Relaxed point defects in Na2LiGe3S4Se2 (P-1)

Each is one defect in a periodic cell, named by the atoms that it adds and removes. Nearby atoms may have rearranged, and its site needn't be the most stable one. Unless it was free, the lattice is the bulk crystal's, which may come from another functional.

One S vacancy (Ge18Li6Na12S23Se12, charge +1, atomic moments summing to 0.7 μB), relaxed in r2SCAN:
71
Lattice="-0.7456 -5.6322 -10.2447 -10.448 -7.9751 -0.0573 -10.7398 8.1786 -0.0742" pbc="T T T"
Na -11.148 -13.555 -10.28
Na -7.864 -5.601 -10.273
Na -14.876 -5.492 -10.317
Ge -4.129 -3.761 -9.46
S -9.103 -3.107 -9.465
S -12.506 -11.065 -9.418
S -16.141 -2.956 -9.41
Se -10.276 -7.621 -9.326
Se -17.293 -7.39 -9.276
Ge -11.172 -3.727 -9.303
Ge -18.232 -3.52 -9.298
Se -14.079 0.425 -9.139
Li -13.422 -8.735 -8.992
Li -9.62 -0.79 -8.383
Ge -11.531 -5.882 -8.253
Ge -4.513 -5.866 -8.254
Ge -18.595 -5.662 -8.237
Li -16.703 -0.666 -8.246
Se -5.495 -2.329 -8.136
S -13.588 -6.472 -7.844
Se -12.409 -2.365 -7.769
S -10.201 1.714 -7.841
Se -8.722 -10.318 -7.693
S -6.58 -6.305 -7.728
Na -7.877 -3.863 -7.008
Na -11.505 4.064 -7.05
Na -14.992 -3.838 -6.917
S -3.251 -5.434 -6.438
S -10.437 -5.395 -6.295
S -17.54 -5.169 -6.264
Ge -4.119 -3.29 -6.316
S -8.547 -1.357 -5.911
S -15.668 -1.199 -5.886
Ge -11.708 -3.548 -5.771
Ge -18.827 -3.336 -5.753
Na -12.757 -6.721 -5.161
Na -9.316 1.344 -5.18
Na -5.475 -6.616 -5.088
Ge -10.225 -1.962 -4.688
Ge -17.333 -1.782 -4.635
S -10.133 4.078 -4.55
S -13.391 -4.105 -4.521
S -5.547 -3.623 -4.49
Ge -3.524 -2.476 -4.13
S -11.511 -0.143 -4.134
S -18.614 0.036 -4.079
S -4.368 -0.328 -3.991
Na -14.076 -1.455 -3.514
Na -7.006 -1.444 -3.43
Na -21.057 -1.543 -3.213
Se -9.531 -3.176 -2.699
Se -16.636 -3.013 -2.651
S -11.651 -7.285 -2.566
S -8.361 0.932 -2.541
S -15.433 1.016 -2.513
Li -12.396 -4.673 -2.199
Ge -10.408 0.318 -2.18
Se -13.221 4.742 -2.229
Ge -3.272 0.159 -2.078
Ge -17.505 0.482 -2.133
Li -8.883 3.349 -1.814
Li -15.747 3.399 -1.608
Se -4.5 2.045 -1.309
S -12.871 -2.376 -1.072
Ge -10.763 -1.832 -1.144
Ge -17.84 -1.672 -1.068
Se -11.703 2.016 -1.097
Se -8.007 -5.927 -1.025
S -5.868 -2.429 -0.875
Ge -3.769 -1.911 -0.868
S -9.444 5.638 -0.786

One S vacancy (Ge18Li6Na12S23Se12, charge -1, atomic moments summing to 0.6 μB), relaxed in r2SCAN:
71
Lattice="-0.7456 -5.6322 -10.2447 -10.448 -7.9751 -0.0573 -10.7398 8.1786 -0.0742" pbc="T T T"
Na -14.883 -5.522 -10.328
Na -0.828 -5.669 -10.208
S -16.14 -2.983 -9.476
S -9.035 -3.05 -9.47
S -12.431 -11.073 -9.421
Se -10.249 -7.561 -9.322
Se -17.369 -7.523 -9.304
Ge -18.215 -3.574 -9.347
Ge -11.111 -3.647 -9.346
Se -13.998 0.592 -9.302
Ge -4.082 -3.672 -9.235
Li -5.911 -8.724 -8.706
Li -9.586 -0.785 -8.367
Ge -11.498 -5.798 -8.287
Ge -18.598 -5.724 -8.294
Ge -4.444 -5.806 -8.156
Li -13.05 -8.945 -8.083
S -13.553 -6.341 -7.861
S -6.526 -6.349 -7.816
Se -12.359 -2.288 -7.808
S -10.214 1.71 -7.84
Se -8.751 -10.44 -7.717
Se -5.233 -2.307 -7.623
Na -14.949 -3.83 -6.975
Na -7.799 -3.89 -6.93
Na -0.857 -4 -6.81
S -10.368 -5.279 -6.357
S -17.481 -5.253 -6.346
S -3.342 -5.397 -6.204
S -15.603 -1.261 -5.892
S -8.557 -1.343 -5.888
S -11.963 -9.388 -5.835
Ge -11.72 -3.505 -5.795
Ge -18.769 -3.43 -5.789
Ge -4.552 -3.505 -5.582
Na -5.598 -6.805 -5.155
Na -12.45 -6.732 -5.164
Na -9.273 1.301 -5.186
Ge -17.282 -1.863 -4.683
Ge -10.245 -1.945 -4.669
S -13.38 -4.142 -4.578
S -9.974 3.939 -4.468
S -6.291 -4.178 -4.434
Ge -3.232 -1.791 -4.421
S -18.587 -0.058 -4.124
S -11.517 -0.12 -4.112
Na -14.057 -1.56 -3.477
Na -21.164 -1.458 -3.475
Na -7.075 -1.672 -3.383
Se -9.581 -3.157 -2.666
Se -16.66 -3.095 -2.67
Se -13.271 4.918 -2.614
S -11.722 -7.182 -2.48
S -15.418 0.937 -2.538
S -8.322 0.854 -2.534
Ge -3.443 0.32 -2.423
Ge -10.397 0.327 -2.16
Ge -17.49 0.418 -2.171
Li -5.147 -4.609 -2.109
Li -8.945 3.394 -2.051
Li -12.366 -4.839 -1.678
Se -11.608 2.143 -1.165
Se -8.01 -6.001 -1.067
Ge -10.816 -1.814 -1.103
Ge -17.887 -1.733 -1.118
Ge -3.725 -1.743 -1.102
S -12.892 -2.378 -0.981
Se -4.556 2.12 -1.015
S -5.809 -2.42 -0.899
S -9.513 5.65 -0.912
Na -6.984 0.118 -0.06

One interstitial Na atom (Ge18Li6Na13S24Se12, charge +1), relaxed in r2SCAN:
73
Lattice="-0.7456 -5.6322 -10.2447 -10.448 -7.9751 -0.0573 -10.7398 8.1786 -0.0742" pbc="T T T"
Na -14.874 -5.511 -10.314
S -12.428 -11.077 -9.474
S -9.141 -2.963 -9.477
S -16.166 -3.055 -9.409
Se -17.426 -7.557 -9.317
Ge -18.261 -3.658 -9.326
Ge -11.192 -3.612 -9.314
Ge -4.067 -3.645 -9.299
Se -14.048 0.607 -9.334
Se -10.259 -7.506 -9.245
Na -6.858 -8.664 -8.636
Li -13.048 -8.814 -8.377
Ge -18.664 -5.798 -8.275
Li -9.708 -0.759 -8.338
Ge -4.528 -5.76 -8.222
Ge -11.527 -5.748 -8.216
Li -14.854 -1.543 -8.085
S -10.3 1.704 -7.871
S -13.581 -6.334 -7.838
S -6.625 -6.131 -7.831
Se -8.866 -10.535 -7.731
Se -5.286 -2.275 -7.745
Se -12.362 -2.249 -7.692
Na -7.936 -3.757 -6.963
Na -0.917 -4.036 -6.862
Na -15.018 -4.192 -6.695
S -3.422 -5.365 -6.265
S -17.596 -5.328 -6.304
S -10.41 -5.26 -6.283
S -11.947 -9.385 -5.913
S -8.66 -1.266 -5.882
Ge -18.847 -3.472 -5.782
S -15.587 -1.298 -5.817
Ge -11.74 -3.5 -5.667
Ge -4.683 -3.513 -5.736
Na -12.578 -6.751 -5.189
Na -5.652 -6.77 -5.168
Na -9.448 1.327 -5.176
Ge -17.349 -1.901 -4.685
Ge -3.184 -1.968 -4.626
Ge -10.283 -1.893 -4.595
S -6.373 -4.089 -4.514
S -10.065 3.963 -4.467
S -13.379 -4.142 -4.422
S -18.591 -0.055 -4.159
S -4.444 -0.12 -4.093
S -11.617 -0.114 -4.035
Na -7.036 -1.45 -3.523
Na -10.417 -9.592 -3.448
Na -14.088 -1.553 -3.354
Se -16.715 -3.104 -2.677
Se -2.572 -3.196 -2.607
Se -9.559 -3.087 -2.605
S -15.435 0.982 -2.554
S -11.722 -7.155 -2.526
S -8.435 0.961 -2.535
Li -5.317 -4.641 -2.222
Ge -17.492 0.413 -2.19
Ge -3.359 0.337 -2.132
Ge -10.481 0.39 -2.11
Li -9.004 3.44 -2.031
Li -12.266 -4.682 -1.9
Se -7.984 -5.977 -1.079
Ge -3.811 -1.808 -1.101
Ge -17.939 -1.725 -1.129
Se -4.574 2.136 -1.111
Se -11.76 2.151 -1.082
S -5.903 -2.365 -1.044
Ge -10.807 -1.761 -1.041
S -9.575 5.706 -0.954
S -12.871 -2.389 -0.863
Na -10.438 -7.922 -0.093
Na -7.106 0.239 -0.119

One interstitial Ge atom (Ge19Li6Na12S24Se12, charge +2), relaxed in r2SCAN:
73
Lattice="-0.7456 -5.6322 -10.2447 -10.448 -7.9751 -0.0573 -10.7398 8.1786 -0.0742" pbc="T T T"
Na -14.845 -5.519 -10.316
Na -0.786 -5.64 -10.223
S -12.422 -11.071 -9.495
S -9.287 -2.965 -9.425
S -16.046 -2.922 -9.355
Se -17.364 -7.47 -9.307
Se -10.292 -7.516 -9.273
Ge -4.055 -3.669 -9.299
Ge -11.331 -3.646 -9.328
Ge -18.202 -3.531 -9.319
Se -13.994 0.544 -9.29
Li -6.106 -8.615 -8.672
Li -9.588 -0.642 -8.514
Li -13.021 -8.841 -8.403
Ge -18.644 -5.702 -8.334
Ge -11.577 -5.789 -8.228
Ge -4.473 -5.806 -8.239
S -6.559 -6.287 -7.867
S -10.257 1.769 -7.885
S -13.62 -6.379 -7.794
Se -5.282 -2.296 -7.756
Se -8.706 -10.337 -7.742
Se -12.644 -2.329 -7.698
Ge -15.071 -3.381 -7.155
Na -7.905 -3.799 -6.983
Na -0.863 -3.971 -6.911
S -17.605 -5.187 -6.36
S -3.374 -5.356 -6.283
S -10.407 -5.22 -6.349
S -15.63 -1.275 -5.989
S -11.91 -9.38 -5.912
S -8.645 -1.274 -5.896
Ge -4.643 -3.519 -5.759
Ge -18.866 -3.356 -5.781
Ge -11.775 -3.5 -5.698
Na -15.145 -5.92 -5.518
Na -5.618 -6.703 -5.201
Na -9.41 1.343 -5.183
Na -12.223 -6.809 -5.073
Ge -17.32 -1.86 -4.662
Ge -3.129 -2.012 -4.624
Ge -10.298 -1.88 -4.649
S -6.341 -4.079 -4.534
S -10.058 3.996 -4.488
S -13.349 -4.17 -4.367
S -18.504 0.015 -4.153
S -11.608 -0.092 -4.083
S -4.438 -0.214 -4.009
Na -21.114 -1.418 -3.483
Na -14.036 -1.514 -3.37
Na -7.079 -1.542 -3.426
Se -9.632 -3.115 -2.653
Se -16.587 -3.025 -2.688
Se -13.251 4.961 -2.68
S -15.328 1.026 -2.574
S -8.43 0.943 -2.514
S -11.701 -7.191 -2.448
Li -5.285 -4.588 -2.312
Ge -17.387 0.489 -2.191
Ge -3.336 0.288 -2.054
Ge -10.489 0.372 -2.139
Li -12.242 -4.676 -1.861
Li -9.063 3.393 -1.932
Se -7.819 -5.84 -1.115
Ge -10.843 -1.772 -1.067
Ge -17.842 -1.658 -1.148
Se -11.804 2.13 -1.137
Se -4.589 2.091 -1.103
Ge -3.738 -1.871 -1.042
S -5.816 -2.487 -0.904
S -12.907 -2.379 -0.869
S -9.466 5.737 -0.95
Na -7.137 0.127 -0.068

One interstitial Ge atom (Ge19Li6Na12S24Se12, charge +4), loosely relaxed in r2SCAN:
73
Lattice="-0.7456 -5.6322 -10.2447 -10.448 -7.9751 -0.0573 -10.7398 8.1786 -0.0742" pbc="T T T"
Na -14.724 -5.758 -10.294
S -12.362 -11.189 -9.44
Ge -11.275 -3.719 -9.4
S -15.853 -3.088 -9.383
S -9.271 -2.95 -9.441
Se -17.287 -7.515 -9.318
Se -10.166 -7.502 -9.303
Ge -4.005 -3.723 -9.3
Ge -18.161 -3.565 -9.318
Se -14.177 0.38 -9.194
Li -7.4 -8.163 -8.913
Li -9.604 -0.613 -8.53
Li -12.934 -8.979 -8.288
Ge -18.523 -5.756 -8.299
Ge -11.497 -5.832 -8.212
Ge -4.578 -5.809 -8.156
Ge -14.852 -1.684 -7.968
S -10.171 1.824 -7.944
Se -8.631 -10.368 -7.754
S -13.499 -6.538 -7.821
S -6.68 -6.199 -7.814
Se -5.235 -2.35 -7.779
Se -12.46 -2.267 -7.704
Na -7.924 -3.746 -6.975
Na -11.626 4.119 -6.915
Na -14.9 -4.779 -6.382
S -17.542 -5.289 -6.303
S -10.367 -5.274 -6.318
S -3.442 -5.426 -6.227
S -8.633 -1.225 -5.992
S -11.871 -9.461 -5.87
S -15.405 -1.185 -5.853
Ge -18.778 -3.438 -5.812
Ge -4.655 -3.528 -5.734
Ge -11.691 -3.56 -5.591
Na -9.406 1.35 -5.203
Na -12.407 -6.855 -5.119
Na -5.707 -6.638 -5.149
Ge -17.308 -1.896 -4.658
Ge -10.21 -1.856 -4.676
Ge -3.127 -2.032 -4.608
S -6.382 -4.031 -4.531
S -9.975 4.012 -4.499
S -13.293 -4.204 -4.324
S -11.568 -0.117 -4.103
S -18.453 -0.022 -4.149
S -4.372 -0.187 -4.028
Na -21.101 -1.452 -3.491
Na -7.017 -1.404 -3.547
Na -13.876 -1.579 -3.264
Se -9.471 -3.097 -2.717
Se -16.492 -3.01 -2.715
Se -13.35 4.867 -2.658
S -8.41 0.986 -2.56
S -11.662 -7.268 -2.46
S -15.273 1.019 -2.505
Li -5.277 -4.591 -2.367
Ge -10.441 0.348 -2.165
Ge -17.325 0.45 -2.171
Ge -3.3 0.256 -2.073
Li -9.038 3.379 -1.921
Li -12.132 -4.783 -1.833
Se -11.8 2.073 -1.155
Se -7.752 -5.85 -1.11
Ge -3.86 -1.931 -1.093
Ge -10.72 -1.82 -1.112
Ge -17.791 -1.692 -1.142
Se -4.525 2.051 -1.088
S -5.947 -2.474 -0.977
S -9.416 5.722 -0.958
S -12.747 -2.516 -0.872
Na -20.93 0.35 -0.223
Na -7.083 0.345 -0.15

One interstitial Ge atom (Ge19Li6Na12S24Se12, charge -2), loosely relaxed in r2SCAN:
73
Lattice="-0.7456 -5.6322 -10.2447 -10.448 -7.9751 -0.0573 -10.7398 8.1786 -0.0742" pbc="T T T"
S -12.478 -10.995 -9.541
S -16.206 -3.105 -9.453
S -9.233 -3.018 -9.46
Se -17.221 -7.458 -9.362
Ge -18.283 -3.654 -9.365
Ge -14.288 -0.983 -9.39
Ge -4.072 -3.759 -9.317
Se -10.36 -7.421 -9.237
Ge -11.373 -3.391 -9.209
Se -12.978 1.065 -8.826
Li -12.934 -8.647 -8.664
Ge -11.64 -5.656 -8.281
Ge -4.149 -5.897 -8.199
Ge -18.51 -5.778 -8.25
S -6.174 -6.707 -8.097
Li -16.745 -1.041 -8.1
Li -9.685 -0.868 -8.119
S -13.694 -6.236 -7.857
Se -5.53 -2.469 -7.921
S -10.103 1.655 -7.811
Se -8.692 -10.41 -7.718
Se -12.283 -2.177 -7.337
Na -8.027 -3.986 -7.071
Na -0.895 -3.987 -6.914
Na -14.873 -3.872 -6.873
S -10.458 -5.381 -6.328
S -17.421 -5.242 -6.307
S -12.112 -9.365 -6.052
S -3.426 -5.202 -6.147
S -15.627 -1.358 -5.86
S -8.546 -1.395 -5.909
Ge -18.79 -3.475 -5.789
Ge -4.876 -3.485 -5.84
Ge -11.606 -3.586 -5.511
Na -5.614 -6.838 -5.29
Na -12.7 -6.778 -5.168
Na -9.243 1.24 -5.139
Ge -3.377 -1.936 -4.782
S -6.55 -4.242 -4.676
Ge -17.319 -1.93 -4.636
Ge -10.127 -1.983 -4.514
S -10.034 3.908 -4.543
S -13.325 -4.187 -4.335
S -11.46 -0.207 -4.086
S -18.598 -0.095 -4.147
S -4.511 -0.137 -4.014
Na -21.287 -1.574 -3.532
Na -7.016 -1.504 -3.538
Na -13.97 -1.526 -3.447
Se -2.739 -3.367 -2.977
S -15.432 1.036 -2.65
Se -16.588 -3.099 -2.646
S -8.302 0.889 -2.552
S -11.768 -7.355 -2.532
Li -5.373 -4.619 -2.485
Se -9.456 -3.089 -2.514
Ge -17.465 0.424 -2.221
Ge -10.515 0.74 -2.108
Ge -3.361 -0.034 -1.999
Li -12.386 -4.706 -1.881
Li -8.791 3.287 -1.837
S -6.032 -2.599 -1.238
Ge -10.78 -1.546 -1.168
Se -8.034 -6.023 -1.11
Ge -17.816 -1.705 -1.121
Se -4.577 1.877 -1.105
Ge -3.868 -2.314 -1.042
S -9.431 5.689 -0.953
S -12.846 -2.299 -0.931
Se -12.094 3.16 -0.584
Na -10.301 -7.818 -0.209
Na -7.081 -0.099 -0.19
Na -14.11 0.183 -0.145

One interstitial Ge atom (Ge19Li6Na12S24Se12, charge -4), relaxed in r2SCAN:
73
Lattice="-0.7456 -5.6322 -10.2447 -10.448 -7.9751 -0.0573 -10.7398 8.1786 -0.0742" pbc="T T T"
Na -7.761 -5.384 -10.25
Na -11.583 2.436 -10.292
Se -13.36 -0.02 -9.676
S -12.521 -11.227 -9.386
Se -17.456 -7.608 -9.379
S -9.112 -2.895 -9.439
Ge -18.214 -3.651 -9.34
Ge -11.122 -3.719 -9.291
S -16.08 -3.243 -9.309
Ge -4.142 -3.961 -9.15
Se -9.646 -7.615 -8.783
Li -15.806 -0.889 -8.749
Li -9.586 -0.682 -8.411
Ge -18.626 -5.836 -8.338
Li -13.059 -9.055 -8.216
Ge -11.189 -5.91 -8.175
Ge -4.621 -6.217 -8.104
S -13.302 -6.495 -7.988
Se -12.471 -2.461 -7.759
S -10.264 1.66 -7.832
Se -19.638 -2.587 -7.727
Se -5.302 -2.303 -7.742
Ge -7.471 -7.993 -7.612
S -6.84 -5.706 -7.582
Na -14.945 -4.066 -6.927
Na -11.663 4.04 -6.864
Na -8.057 -3.529 -6.808
S -17.499 -5.469 -6.36
S -3.475 -5.298 -6.18
S -10.356 -5.215 -6.143
S -15.444 -1.211 -6.098
S -11.941 -9.4 -5.974
Ge -18.672 -3.58 -5.795
S -8.729 -1.19 -5.805
Ge -11.794 -3.5 -5.708
Ge -4.726 -3.482 -5.725
S -7.976 -8.244 -5.238
Na -12.603 -6.77 -5.233
Na -5.582 -6.661 -5.045
Ge -17.259 -1.773 -5.021
Na -9.381 1.329 -5.031
Ge -3.185 -1.989 -4.67
Ge -10.406 -1.873 -4.577
S -13.498 -4.191 -4.546
S -6.361 -3.975 -4.373
S -9.869 3.943 -4.389
S -4.401 -0.18 -3.985
S -11.64 -0.054 -4.027
Na -10.269 -9.528 -3.606
Na -14.158 -1.305 -3.568
Na -7.122 -1.547 -3.242
Se -16.672 -2.661 -2.866
Se -13.144 4.912 -2.904
S -11.637 -7.075 -2.594
Se -9.785 -3.103 -2.629
Ge -17.754 0.869 -2.483
S -15.497 1.152 -2.53
S -8.485 0.769 -2.355
Li -12.542 -4.583 -2.199
Ge -3.211 0.232 -2.062
Li -5.36 -4.638 -1.996
Ge -10.565 0.077 -1.932
Li -9.139 3.383 -1.863
Ge -17.94 -1.299 -1.255
S -13.29 -2.425 -1.223
Se -4.544 1.963 -1.09
S -9.497 5.806 -1.101
Ge -3.337 -1.981 -1.026
Se -11.667 2.099 -1.04
Se -7.879 -5.483 -0.903
S -5.466 -2.392 -0.687
Ge -11.141 -2.089 -0.705
Na -14.238 0.004 -0.191

One interstitial Ge atom (Ge19Li6Na12S24Se12, charge +3, atomic moments summing to 0.7 μB), loosely relaxed in r2SCAN:
73
Lattice="-0.7456 -5.6322 -10.2447 -10.448 -7.9751 -0.0573 -10.7398 8.1786 -0.0742" pbc="T T T"
Na -0.79 -5.638 -10.213
S -12.431 -11.065 -9.497
Ge -11.369 -3.653 -9.355
S -9.334 -2.961 -9.395
Se -10.333 -7.512 -9.269
Se -17.314 -7.443 -9.312
Ge -4.061 -3.667 -9.297
Ge -18.213 -3.496 -9.321
S -16.024 -2.915 -9.341
Se -13.964 0.548 -9.281
Li -6.096 -8.604 -8.642
Li -9.556 -0.615 -8.506
Li -13.05 -8.853 -8.391
Ge -18.582 -5.68 -8.337
Ge -11.607 -5.781 -8.228
Ge -4.459 -5.807 -8.239
S -6.545 -6.295 -7.863
S -10.191 1.808 -7.871
Se -8.704 -10.294 -7.75
S -13.675 -6.319 -7.797
Se -5.29 -2.297 -7.755
Se -12.706 -2.357 -7.699
Ge -15.087 -3.358 -7.201
Na -7.893 -3.83 -6.968
Na -0.876 -3.961 -6.923
S -10.435 -5.223 -6.354
S -17.535 -5.104 -6.375
S -3.368 -5.36 -6.282
S -15.639 -1.36 -5.994
S -11.923 -9.373 -5.927
S -8.652 -1.286 -5.902
Ge -4.64 -3.523 -5.764
Ge -18.885 -3.328 -5.792
Ge -11.782 -3.494 -5.712
Na -15.167 -5.981 -5.484
Na -5.618 -6.692 -5.207
Na -9.374 1.349 -5.18
Na -12.233 -6.825 -5.061
Ge -3.126 -2.023 -4.623
Ge -17.342 -1.882 -4.624
Ge -10.302 -1.873 -4.648
S -6.34 -4.077 -4.539
S -10.058 3.995 -4.501
S -13.418 -4.137 -4.438
S -18.485 0.019 -4.156
S -11.603 -0.079 -4.096
S -4.442 -0.244 -3.988
Na -21.117 -1.411 -3.47
Na -7.066 -1.559 -3.413
Na -14.028 -1.499 -3.364
Se -9.645 -3.127 -2.662
Se -16.577 -3.03 -2.668
Se -13.225 4.954 -2.685
S -15.318 1.027 -2.589
S -8.432 0.948 -2.493
S -11.711 -7.187 -2.439
Li -5.245 -4.595 -2.35
Ge -17.376 0.499 -2.191
Ge -10.494 0.367 -2.144
Ge -3.342 0.272 -2.041
Li -9.05 3.392 -1.924
Li -12.263 -4.698 -1.844
Se -11.828 2.126 -1.161
Se -7.802 -5.818 -1.12
Ge -10.858 -1.78 -1.079
Ge -17.83 -1.646 -1.137
Se -4.603 2.07 -1.097
Ge -3.708 -1.896 -1.031
S -5.776 -2.553 -0.888
S -12.92 -2.389 -0.872
S -9.445 5.733 -0.927
Na -14.114 0.098 -0.121
Na -7.12 0.099 -0.057

One interstitial Ge atom (Ge19Li6Na12S24Se12, charge +1, atomic moments summing to 0.6 μB), loosely relaxed in r2SCAN:
73
Lattice="-0.7456 -5.6322 -10.2447 -10.448 -7.9751 -0.0573 -10.7398 8.1786 -0.0742" pbc="T T T"
Na -14.919 -5.502 -10.268
S -12.419 -11.07 -9.492
Ge -18.242 -3.344 -9.509
S -9.236 -2.986 -9.427
Se -10.27 -7.498 -9.265
Se -17.413 -7.419 -9.346
Ge -4.048 -3.67 -9.287
Ge -11.287 -3.638 -9.291
S -15.904 -2.886 -9.251
Se -13.979 0.557 -9.301
Li -6.066 -8.688 -8.581
Li -9.535 -0.61 -8.525
Li -12.953 -8.849 -8.366
Ge -18.69 -5.558 -8.448
Ge -11.547 -5.784 -8.191
Ge -4.46 -5.81 -8.231
S -6.544 -6.299 -7.872
S -10.271 1.774 -7.915
Se -8.732 -10.327 -7.675
S -13.568 -6.422 -7.745
Se -5.282 -2.302 -7.746
Se -12.529 -2.308 -7.646
Ge -15.05 -3.332 -7.161
Na -7.903 -3.804 -6.991
Na -0.821 -4.005 -6.898
S -17.615 -5.215 -6.435
S -3.383 -5.351 -6.267
S -10.362 -5.24 -6.312
S -15.604 -1.237 -5.977
S -11.906 -9.413 -5.89
S -8.606 -1.264 -5.892
Ge -18.846 -3.402 -5.807
Ge -11.705 -3.502 -5.658
Ge -4.664 -3.521 -5.744
Na -15.139 -5.789 -5.484
Na -5.643 -6.723 -5.188
Na -9.368 1.343 -5.23
Na -12.233 -6.827 -5.064
Ge -17.303 -1.917 -4.703
Ge -3.144 -2.014 -4.62
Ge -10.253 -1.859 -4.629
S -6.378 -4.087 -4.546
S -10.015 3.952 -4.461
S -13.248 -4.161 -4.289
S -18.536 -0.083 -4.254
S -11.574 -0.071 -4.072
S -4.446 -0.2 -4.024
Na -21.107 -1.465 -3.489
Na -14.045 -1.483 -3.354
Na -7.06 -1.532 -3.417
Se -16.584 -3.041 -2.699
Se -2.542 -3.213 -2.603
Se -9.592 -3.055 -2.617
S -8.403 0.943 -2.516
S -15.459 1.032 -2.532
S -11.733 -7.225 -2.433
Li -5.508 -4.668 -2.263
Ge -17.545 0.474 -2.26
Ge -10.468 0.405 -2.125
Ge -3.367 0.265 -2.048
Li -9.015 3.397 -1.964
Li -12.204 -4.669 -1.858
Se -8.196 -5.983 -1.423
Ge -17.873 -1.669 -1.181
Se -4.597 2.075 -1.081
Se -11.769 2.157 -1.098
Ge -3.772 -1.895 -1.027
Ge -10.834 -1.73 -1.048
S -9.489 5.683 -0.959
S -5.847 -2.516 -0.88
S -12.892 -2.345 -0.857
Na -7.132 0.109 -0.065
Na -10.74 8.167 -0.093

One interstitial Ge atom (Ge19Li6Na12S24Se12, charge -1, atomic moments summing to 0.7 μB), relaxed in r2SCAN:
73
Lattice="-0.7456 -5.6322 -10.2447 -10.448 -7.9751 -0.0573 -10.7398 8.1786 -0.0742" pbc="T T T"
Na -14.881 -5.384 -10.267
Na -11.528 2.477 -10.256
Ge -14.031 -1.205 -9.944
Ge -18.117 -3.142 -9.578
S -12.51 -11.105 -9.517
S -9.027 -3.144 -9.538
Se -10.282 -7.625 -9.293
Se -17.317 -7.336 -9.302
Ge -4.108 -3.836 -9.301
Ge -11.102 -3.712 -9.338
S -15.735 -2.661 -9.151
Li -13.022 -8.807 -8.474
Li -9.558 -0.617 -8.472
Ge -18.45 -5.372 -8.415
Se -13.42 0.614 -8.36
Ge -11.512 -5.844 -8.256
Ge -4.347 -5.94 -8.099
Se -5.484 -2.415 -7.95
S -6.43 -6.556 -7.92
S -10.055 1.973 -7.932
S -13.593 -6.292 -7.847
Li -16.772 -0.822 -7.809
Se -12.256 -2.386 -7.703
Se -8.566 -10.226 -7.617
Na -7.96 -3.979 -7.093
Na -0.813 -3.932 -6.892
Na -14.831 -3.832 -6.744
S -17.396 -5.129 -6.374
S -10.368 -5.428 -6.306
S -3.48 -5.163 -6.127
S -12.08 -9.347 -6.034
S -8.589 -1.279 -6.024
Ge -18.718 -3.387 -5.762
Ge -4.88 -3.418 -5.848
Ge -11.598 -3.587 -5.69
S -15.559 -1.215 -5.675
Na -9.237 1.354 -5.303
Na -12.645 -6.77 -5.116
Na -5.666 -6.758 -5.104
Ge -3.361 -1.909 -4.786
S -6.579 -4.12 -4.68
Ge -10.17 -1.918 -4.686
Ge -17.293 -1.875 -4.545
S -9.965 3.954 -4.512
S -13.254 -4.141 -4.405
S -18.666 -0.101 -4.113
S -11.5 -0.127 -4.14
S -4.528 -0.111 -4.04
Na -7.034 -1.487 -3.596
Na -21.255 -1.576 -3.483
Na -14.005 -1.524 -3.357
Se -2.762 -3.337 -2.972
Se -9.478 -3.087 -2.683
S -8.321 0.9 -2.605
Li -5.537 -4.597 -2.506
Se -16.639 -3.05 -2.538
S -11.818 -7.414 -2.435
S -15.656 1.152 -2.363
Ge -10.383 0.361 -2.195
Ge -17.724 0.491 -2.118
Ge -3.442 -0.023 -2.012
Li -8.863 3.338 -1.903
Li -12.396 -4.853 -1.846
Se -8.419 -6.062 -1.153
S -6.108 -2.621 -1.199
Ge -3.95 -2.284 -1.081
Ge -10.76 -1.784 -1.125
Se -4.626 1.868 -1.091
Se -11.625 2.154 -1.145
Ge -17.915 -1.673 -1.044
S -12.841 -2.36 -0.923
S -9.508 5.571 -0.805
Na -7.037 -0.087 -0.148

One interstitial Ge atom (Ge19Li6Na12S24Se12, charge -3, atomic moments summing to 0.6 μB), relaxed in r2SCAN:
73
Lattice="-0.7456 -5.6322 -10.2447 -10.448 -7.9751 -0.0573 -10.7398 8.1786 -0.0742" pbc="T T T"
Na -7.751 -5.371 -10.253
Se -13.346 0.037 -9.676
Se -17.436 -7.574 -9.493
S -12.533 -11.204 -9.391
Ge -18.21 -3.678 -9.385
S -16.087 -3.234 -9.377
S -9.118 -2.871 -9.449
Ge -11.126 -3.695 -9.283
Ge -4.151 -3.946 -9.15
Li -15.782 -0.905 -8.707
Se -9.705 -7.639 -8.643
Ge -18.647 -5.846 -8.384
Li -9.651 -0.717 -8.365
Li -13.087 -9.026 -8.223
Ge -4.617 -6.204 -8.098
Ge -11.208 -5.87 -8.142
S -13.322 -6.456 -7.966
S -10.272 1.647 -7.878
Se -19.647 -2.571 -7.822
Se -12.461 -2.423 -7.751
Se -5.323 -2.296 -7.746
S -6.86 -5.67 -7.569
Ge -7.508 -7.906 -7.507
Na -14.915 -4.074 -6.969
Na -11.688 4.067 -6.896
Na -8.085 -3.507 -6.793
S -17.509 -5.457 -6.421
S -3.47 -5.271 -6.184
S -10.373 -5.178 -6.115
S -15.428 -1.216 -6.096
S -11.967 -9.378 -5.964
Ge -18.694 -3.566 -5.87
S -8.723 -1.165 -5.799
Ge -11.801 -3.462 -5.689
Ge -4.742 -3.467 -5.728
Na -12.63 -6.744 -5.212
Na -5.541 -6.64 -5.075
Ge -17.224 -1.828 -5.025
Na -9.389 1.346 -5.039
S -7.892 -8.231 -4.943
Ge -3.211 -1.975 -4.665
Ge -10.399 -1.846 -4.564
S -13.508 -4.162 -4.535
S -9.88 3.974 -4.455
S -6.366 -3.981 -4.364
S -4.431 -0.173 -3.974
S -11.642 -0.036 -4.014
Na -10.343 -9.531 -3.617
Na -14.097 -1.407 -3.57
Na -7.124 -1.516 -3.268
Se -16.621 -2.832 -2.905
Se -2.475 -3.274 -2.813
S -11.663 -7.085 -2.587
Se -9.758 -3.081 -2.622
S -15.426 1.109 -2.569
Ge -17.581 0.696 -2.415
S -8.488 0.8 -2.356
Li -12.537 -4.586 -2.162
Ge -3.243 0.238 -2.055
Li -5.31 -4.592 -2.031
Ge -10.561 0.098 -1.929
Li -9.155 3.318 -1.871
Ge -17.91 -1.506 -1.357
S -13.25 -2.425 -1.178
Se -4.56 1.975 -1.079
S -9.507 5.799 -1.139
Se -7.902 -5.686 -1.041
Ge -3.369 -1.965 -1.002
Se -11.683 2.105 -1.028
Ge -11.092 -2.068 -0.703
S -5.494 -2.397 -0.616
Na -14.132 -0.01 -0.139
Na -0.108 -0.064 -0.009
